Relaxed surfaces of Ta5Si3 (I4/mcm)

Miller indices refer to the conventional cell with roughly a = 10.0 Å, c = 5.1 Å. A slab's termination, or an adsorbate's site, needn't be the most stable one. Unless it was free, the lattice is the bulk crystal's, which may come from another functional.

A (001) slab (30 Si and 50 Ta atoms), relaxed in r2SCAN with the first 32 atoms held:
80
Lattice="9.9573 0 0 0 9.9573 0 0 0 26.3618" pbc="T T F"
Si 0 0 11.271
Ta 4.979 0 11.271
Ta 0 4.979 11.271
Si 4.979 4.979 11.271
Ta 2.189 0.747 12.544
Si 6.625 1.646 12.544
Ta 9.21 2.189 12.544
Ta 4.231 2.79 12.544
Si 1.646 3.333 12.544
Ta 7.168 4.231 12.544
Ta 2.79 5.726 12.544
Si 8.311 6.625 12.544
Ta 5.726 7.168 12.544
Ta 0.747 7.768 12.544
Si 3.333 8.311 12.544
Ta 7.768 9.21 12.544
Si 0 0 13.818
Ta 4.979 0 13.818
Ta 0 4.979 13.818
Si 4.979 4.979 13.818
Ta 7.768 0.747 15.091
Si 3.333 1.646 15.091
Ta 0.747 2.189 15.091
Ta 5.726 2.79 15.091
Si 8.311 3.333 15.091
Ta 2.79 4.231 15.091
Ta 7.168 5.726 15.091
Si 1.646 6.625 15.091
Ta 4.231 7.168 15.091
Ta 9.21 7.768 15.091
Si 6.625 8.311 15.091
Ta 2.189 9.21 15.091
Si 6.674 1.695 7.447
Si 1.695 3.284 7.447
Si 8.262 6.674 7.447
Si 3.284 8.262 7.447
Ta 2.21 0.703 7.694
Ta 9.254 2.21 7.694
Ta 4.276 2.769 7.694
Ta 7.188 4.276 7.694
Ta 2.769 5.682 7.694
Ta 5.682 7.188 7.694
Ta 0.703 7.747 7.694
Ta 7.747 9.254 7.694
Ta 4.979 0 8.462
Ta 0 4.979 8.462
Si 0 0 8.732
Si 4.979 4.979 8.732
Si 3.374 1.605 9.994
Si 8.353 3.374 9.994
Si 1.605 6.583 9.994
Si 6.583 8.353 9.994
Ta 7.797 0.769 10.06
Ta 0.769 2.161 10.06
Ta 5.748 2.818 10.06
Ta 2.818 4.209 10.06
Ta 7.139 5.748 10.06
Ta 4.209 7.139 10.06
Ta 9.188 7.797 10.06
Ta 2.161 9.188 10.06
Si 0 0 16.368
Ta 4.979 0 16.421
Ta 0 4.979 16.421
Si 4.979 4.979 16.368
Si 6.68 1.701 17.549
Si 1.701 3.278 17.549
Si 8.256 6.68 17.549
Si 3.278 8.256 17.549
Ta 2.233 0.678 17.596
Ta 9.279 2.233 17.596
Ta 4.3 2.746 17.596
Ta 7.211 4.3 17.596
Ta 2.746 5.657 17.596
Ta 5.657 7.211 17.596
Ta 0.678 7.725 17.596
Ta 7.725 9.279 17.596
Si 0 0 18.826
Si 4.979 4.979 18.826
Ta 4.979 0 18.905
Ta 0 4.979 18.905

A (112) slab (30 Si and 50 Ta atoms), relaxed in r2SCAN:
80
Lattice="7.4874 0 0 0 14.0818 0 0 0 26.8758" pbc="T T F"
Ta 4.508 3.52 7.479
Si 1.959 3.52 8.033
Ta 1.78 9.095 8.153
Ta 1.78 12.028 8.153
Ta 2.801 1.06 8.356
Ta 2.801 5.981 8.356
Si 0.363 0.054 8.476
Si 0.363 6.987 8.476
Si 4.152 8.179 8.68
Si 4.152 12.944 8.68
Ta 5.484 1.098 9.24
Ta 5.484 5.943 9.24
Si 6.371 3.52 9.475
Ta 6.536 9.058 9.544
Ta 6.536 12.065 9.544
Ta 3.796 10.561 9.599
Ta 3.789 3.52 9.86
Ta 0.942 2.071 10.194
Ta 0.942 4.97 10.194
Si 1.12 10.561 10.31
Ta 1.914 8.037 10.595
Ta 1.914 13.086 10.595
Si 7.049 0.01 11.047
Si 7.049 7.031 11.047
Si 3.303 1.208 11.061
Si 3.303 5.833 11.061
Ta 4.671 8.049 11.548
Ta 4.671 13.074 11.548
Si 5.484 10.561 11.739
Ta 5.659 2.076 11.923
Ta 5.659 4.965 11.923
Ta 2.87 3.52 12.249
Ta 2.916 10.561 12.211
Si 0.259 3.52 12.63
Ta 0.063 9.13 12.606
Ta 0.063 11.993 12.606
Ta 1.089 0.997 12.963
Ta 1.089 6.044 12.963
Si 6.188 7.047 13.438
Si 2.444 8.278 13.438
Si 2.444 12.844 13.438
Si 6.188 14.076 13.438
Ta 3.799 0.997 13.913
Ta 3.799 6.044 13.913
Si 4.629 3.52 14.246
Ta 4.825 9.13 14.269
Ta 4.825 11.993 14.269
Ta 2.018 3.52 14.627
Ta 1.972 10.561 14.665
Ta 6.717 2.076 14.953
Ta 6.717 4.965 14.953
Si 6.892 10.561 15.137
Ta 0.217 8.049 15.328
Ta 0.217 13.074 15.328
Si 5.327 0.01 15.829
Si 1.585 1.208 15.815
Si 1.585 5.833 15.815
Si 5.327 7.031 15.829
Ta 2.974 8.037 16.281
Ta 2.974 13.086 16.281
Si 3.768 10.561 16.565
Ta 3.946 2.071 16.682
Ta 3.946 4.97 16.682
Ta 1.099 3.52 17.016
Ta 5.839 9.058 17.332
Ta 1.092 10.561 17.277
Ta 5.839 12.065 17.332
Si 6.005 3.52 17.401
Ta 6.892 1.098 17.636
Ta 6.892 5.943 17.636
Si 0.736 8.179 18.196
Si 0.736 12.944 18.196
Si 4.526 0.054 18.4
Si 4.526 6.987 18.4
Ta 2.087 1.06 18.52
Ta 2.087 5.981 18.52
Ta 3.108 9.095 18.722
Ta 3.108 12.028 18.722
Si 2.929 3.52 18.843
Ta 0.38 3.52 19.397

A (111) slab (30 Si and 50 Ta atoms), relaxed in r2SCAN:
80
Lattice="11.1847 0 0 -2.3201 10.9414 0 0 0 25.2179" pbc="T T F"
Si 8.075 0.933 7.687
Si 4.114 1.128 8.231
Si 4.973 4.989 8.297
Ta 7.516 5.717 8.289
Ta 9.263 7.913 8.296
Si -1.77 10.555 8.332
Ta -0.676 5.05 8.356
Ta 3.948 10.226 8.397
Ta 10.314 1.952 8.489
Ta 2.373 5.865 8.549
Ta 6.238 2.635 8.678
Si 1.325 3.456 8.832
Ta 0.68 9.767 8.819
Ta 6.934 9.876 8.949
Ta 5.122 7.536 9.015
Si 0.275 7.299 9.541
Si 8.497 3.716 9.616
Ta 1.936 1.131 10.035
Ta 3.743 3.346 10.003
Si 7.396 7.634 10.302
Ta 2.616 8.238 10.308
Ta 8.048 1.21 10.393
Ta 5.107 0.393 10.485
Si 10.615 0.469 10.554
Si 3.873 5.911 10.573
Ta 9.461 5.953 10.558
Ta 6.394 5.216 10.759
Ta -1.653 9.118 10.766
Si 4.771 9.708 10.854
Ta -0.523 3.07 11.012
Ta 1.315 5.329 10.992
Si 5.888 2.732 11.518
Si 0.671 10.091 11.547
Si 1.821 3.052 12.215
Ta 5.231 7.501 12.195
Ta 7.026 9.76 12.185
Ta 8.19 3.728 12.438
Ta 0.17 7.615 12.436
Ta 3.86 1.419 12.541
Si 9.434 1.397 12.631
Si 2.703 6.893 12.587
Ta 8.277 6.872 12.677
Ta 0.782 0.675 12.782
Ta 3.946 4.562 12.78
Ta 6.906 0.789 13.023
Si -0.869 5.238 13.003
Ta 2.791 9.472 13.033
Si 6.249 5.558 13.7
Si 9.145 9.14 13.671
Ta -0.363 2.962 14.226
Ta 1.475 5.22 14.206
Si 5.046 9.524 14.364
Ta 5.743 3.074 14.459
Ta 0.285 10.114 14.452
Si 8.264 2.379 14.645
Ta 2.676 2.337 14.66
Si 1.522 7.821 14.664
Ta 7.03 7.897 14.733
Ta 4.089 7.081 14.825
Ta 9.521 0.052 14.91
Si 4.74 0.656 14.916
Ta 8.394 4.944 15.215
Ta -0.983 7.159 15.183
Si 3.64 4.574 15.602
Si 0.677 0.991 15.677
Ta 7.015 0.755 16.203
Ta 2.883 9.356 16.269
Si -0.373 4.834 16.386
Ta 9.137 9.465 16.399
Ta 5.899 5.655 16.54
Ta 9.764 2.425 16.669
Ta 1.823 6.338 16.729
Ta 5.869 9.006 16.821
Ta 2.874 0.377 16.922
Ta 4.621 2.573 16.929
Ta 1.628 3.24 16.862
Si 7.164 3.302 16.921
Si 0.402 8.676 16.886
Si 8.023 7.162 16.987
Si 4.062 7.358 17.531
